Relaxed crystal structures

Ca4FeAl5Si6O24(OH)2 (Pm), relaxed in r2SCAN+U:
{"group": "Pm", "cell": {"a": 8.893, "b": 5.611, "c": 10.14, "beta": 115.39}, "sites": [["Ca", "1a", 0, 0, 0], ["Ca", "1a", 0.1523, 0, 0.7313], ["Ca", "1b", 0.3715, 0.5, 0.5821], ["Ca", "1b", 0.5151, 0.5, 0.306], ["Fe", "1a", 0.0529, 0, 0.379], ["Al", "1b", 0.4726, 0.5, 0.9304], ["Al", "2c", 0.7582, 0.2503, 0.1542], ["Al", "2c", 0.7634, 0.2508, 0.6566], ["H", "1a", 0.8128, 0, 0.4784], ["H", "1b", 0.7099, 0.5, 0.8348], ["Si", "1a", 0.4208, 0, 0.1058], ["Si", "1a", 0.4472, 0, 0.4322], ["Si", "1a", 0.578, 0, 0.839], ["Si", "1b", 0.0855, 0.5, 0.8824], ["Si", "1b", 0.0988, 0.5, 0.2033], ["Si", "1b", 0.9431, 0.5, 0.4735], ["O", "1a", 0.2426, 0, 0.9751], ["O", "1a", 0.2887, 0, 0.4673], ["O", "1a", 0.3937, 0, 0.2563], ["O", "1a", 0.6985, 0, 0.7523], ["O", "1a", 0.7206, 0, 0.0117], ["O", "1a", 0.8074, 0, 0.2843], ["O", "1a", 0.8424, 0, 0.5827], ["O", "1b", 0.1335, 0.5, 0.0573], ["O", "1b", 0.251, 0.5, 0.8583], ["O", "1b", 0.2744, 0.5, 0.338], ["O", "1b", 0.6836, 0.5, 0.7311], ["O", "1b", 0.7021, 0.5, 0.0234], ["O", "1b", 0.8012, 0.5, 0.3001], ["O", "1b", 0.8252, 0.5, 0.5609], ["O", "2c", 0.0643, 0.2684, 0.5132], ["O", "2c", 0.4619, 0.2375, 0.8052], ["O", "2c", 0.5235, 0.2472, 0.1088], ["O", "2c", 0.5565, 0.2383, 0.4979], ["O", "2c", 0.9726, 0.2645, 0.8131], ["O", "2c", 0.9914, 0.2562, 0.1949]]}

FeTi2NbO8 (C2/m), relaxed in r2SCAN+U:
{"group": "C2/m", "cell": {"a": 9.302, "b": 5.998, "c": 4.657, "beta": 90.13}, "sites": [["Fe", "2a", 0, 0, 0], ["Nb", "2b", 0, 0.5, 0], ["Ti", "4f", 0.25, 0.25, 0.5], ["O", "8j", 0.0998, 0.2565, 0.8007], ["O", "4i", 0.1539, 0, 0.312], ["O", "4i", 0.6537, 0, 0.304]]}

FeTi2SbO8 (C2/m), relaxed in r2SCAN+U:
{"group": "C2/m", "cell": {"a": 9.269, "b": 6.035, "c": 4.63, "beta": 89.92}, "sites": [["Fe", "2a", 0, 0, 0], ["Sb", "2b", 0, 0.5, 0], ["Ti", "4f", 0.25, 0.25, 0.5], ["O", "8j", 0.0982, 0.2544, 0.8003], ["O", "4i", 0.1563, 0, 0.3147], ["O", "4i", 0.6535, 0, 0.3007]]}

FeTi4Ge2TaO16 (C2/m), relaxed in r2SCAN+U:
{"group": "C2/m", "cell": {"a": 9.146, "b": 5.915, "c": 9.179, "beta": 90.41}, "sites": [["Fe", "2a", 0, 0, 0], ["Ta", "2b", 0, 0.5, 0], ["Ge", "2c", 0, 0, 0.5], ["Ge", "2d", 0, 0.5, 0.5], ["Ti", "8j", 0.2492, 0.2471, 0.2583], ["O", "8j", 0.1024, 0.2547, 0.8998], ["O", "4i", 0.1539, 0, 0.1628], ["O", "4i", 0.6526, 0, 0.1589], ["O", "8j", 0.0936, 0.2509, 0.4057], ["O", "4i", 0.1488, 0, 0.6443], ["O", "4i", 0.6489, 0, 0.6435]]}

FeTi2TaO8 (Cmmm), relaxed in r2SCAN+U:
{"group": "Cmmm", "cell": {"a": 6.557, "b": 6.567, "c": 6.018}, "sites": [["Fe", "2a", 0, 0, 0], ["Ta", "2d", 0, 0, 0.5], ["Ti", "4l", 0, 0.5, 0.2421], ["O", "4g", 0.3089, 0, 0], ["O", "4h", 0.3048, 0, 0.5], ["O", "8n", 0, 0.2, 0.2555]]}

FeTi2NbO8 (Amm2), relaxed in r2SCAN+U:
{"group": "Amm2", "cell": {"a": 6.014, "b": 6.557, "c": 6.58}, "sites": [["Fe", "2a", 0, 0, 0.002], ["Nb", "2b", 0.5, 0, 0.0157], ["Ti", "4c", 0.2425, 0, 0.5123], ["O", "4d", 0, 0.3087, 0.0052], ["O", "4e", 0.5, 0.3054, 0.004], ["O", "4c", 0.2542, 0, 0.2038], ["O", "4c", 0.256, 0, 0.8044]]}

FeTi6SbO16 (C2/m), relaxed in r2SCAN+U:
{"group": "C2/m", "cell": {"a": 9.225, "b": 5.986, "c": 9.225, "beta": 90}, "sites": [["Fe", "2a", 0, 0, 0], ["Sb", "2b", 0, 0.5, 0], ["Ti", "2c", 0, 0, 0.5], ["Ti", "2d", 0, 0.5, 0.5], ["Ti", "8j", 0.2501, 0.2457, 0.2526], ["O", "8j", 0.099, 0.2537, 0.8994], ["O", "4i", 0.1552, 0, 0.1573], ["O", "4i", 0.6533, 0, 0.1528], ["O", "8j", 0.0972, 0.2505, 0.4034], ["O", "4i", 0.1527, 0, 0.6522], ["O", "4i", 0.6524, 0, 0.6502]]}

FeTi6TaO16 (C2/m), relaxed in r2SCAN+U:
{"group": "C2/m", "cell": {"a": 9.24, "b": 5.97, "c": 9.247, "beta": 90.08}, "sites": [["Fe", "2a", 0, 0, 0], ["Ta", "2b", 0, 0.5, 0], ["Ti", "2c", 0, 0, 0.5], ["Ti", "2d", 0, 0.5, 0.5], ["Ti", "8j", 0.2495, 0.2468, 0.2532], ["O", "8j", 0.101, 0.2553, 0.8997], ["O", "4i", 0.1534, 0, 0.1577], ["O", "4i", 0.6523, 0, 0.1543], ["O", "8j", 0.0967, 0.2508, 0.403], ["O", "4i", 0.1528, 0, 0.6508], ["O", "4i", 0.6531, 0, 0.6496]]}

FeTi6SbO16 (C2/m), relaxed in r2SCAN:
{"group": "C2/m", "cell": {"a": 9.224, "b": 5.962, "c": 9.224, "beta": 89.99}, "sites": [["Fe", "2a", 0, 0, 0], ["Sb", "2b", 0, 0.5, 0], ["Ti", "2c", 0, 0, 0.5], ["Ti", "2d", 0, 0.5, 0.5], ["Ti", "8j", 0.2502, 0.2457, 0.2526], ["O", "8j", 0.0991, 0.2528, 0.8994], ["O", "4i", 0.1552, 0, 0.157], ["O", "4i", 0.653, 0, 0.1528], ["O", "8j", 0.0973, 0.2505, 0.4033], ["O", "4i", 0.1527, 0, 0.652], ["O", "4i", 0.6522, 0, 0.6502]]}

FeTi6SbO16 (Pmmm), relaxed in r2SCAN+U:
{"group": "Pmmm", "cell": {"a": 6.519, "b": 6.521, "c": 5.989}, "sites": [["Fe", "1a", 0, 0, 0], ["Sb", "1c", 0, 0, 0.5], ["Ti", "1f", 0.5, 0.5, 0], ["Ti", "1h", 0.5, 0.5, 0.5], ["Ti", "2s", 0.5, 0, 0.2417], ["Ti", "2r", 0, 0.5, 0.2501], ["O", "2i", 0.3091, 0, 0], ["O", "2j", 0.3056, 0, 0.5], ["O", "4u", 0, 0.1988, 0.2536], ["O", "2k", 0.1943, 0.5, 0], ["O", "2l", 0.1953, 0.5, 0.5], ["O", "4v", 0.5, 0.3053, 0.2498]]}

FeTi6SbO16 (P2), relaxed in r2SCAN+U:
{"group": "P2", "cell": {"a": 9.124, "b": 5.534, "c": 4.952, "beta": 89.94}, "sites": [["Fe", "1a", 0, 0.1818, 0], ["Sb", "1b", 0, 0.8393, 0.5], ["Ti", "1c", 0.5, 0.171, 0], ["Ti", "1d", 0.5, 0.8335, 0.5], ["Ti", "2e", 0.2542, 0.6653, 0.0041], ["Ti", "2e", 0.2508, 0.3304, 0.4934], ["O", "2e", 0.1412, 0.3897, 0.1771], ["O", "2e", 0.1169, 0.1119, 0.6638], ["O", "2e", 0.3641, 0.381, 0.8327], ["O", "2e", 0.3872, 0.119, 0.3309], ["O", "2e", 0.3661, 0.62, 0.3332], ["O", "2e", 0.3866, 0.8803, 0.8317], ["O", "2e", 0.135, 0.6108, 0.6735], ["O", "2e", 0.1172, 0.8807, 0.1682]]}
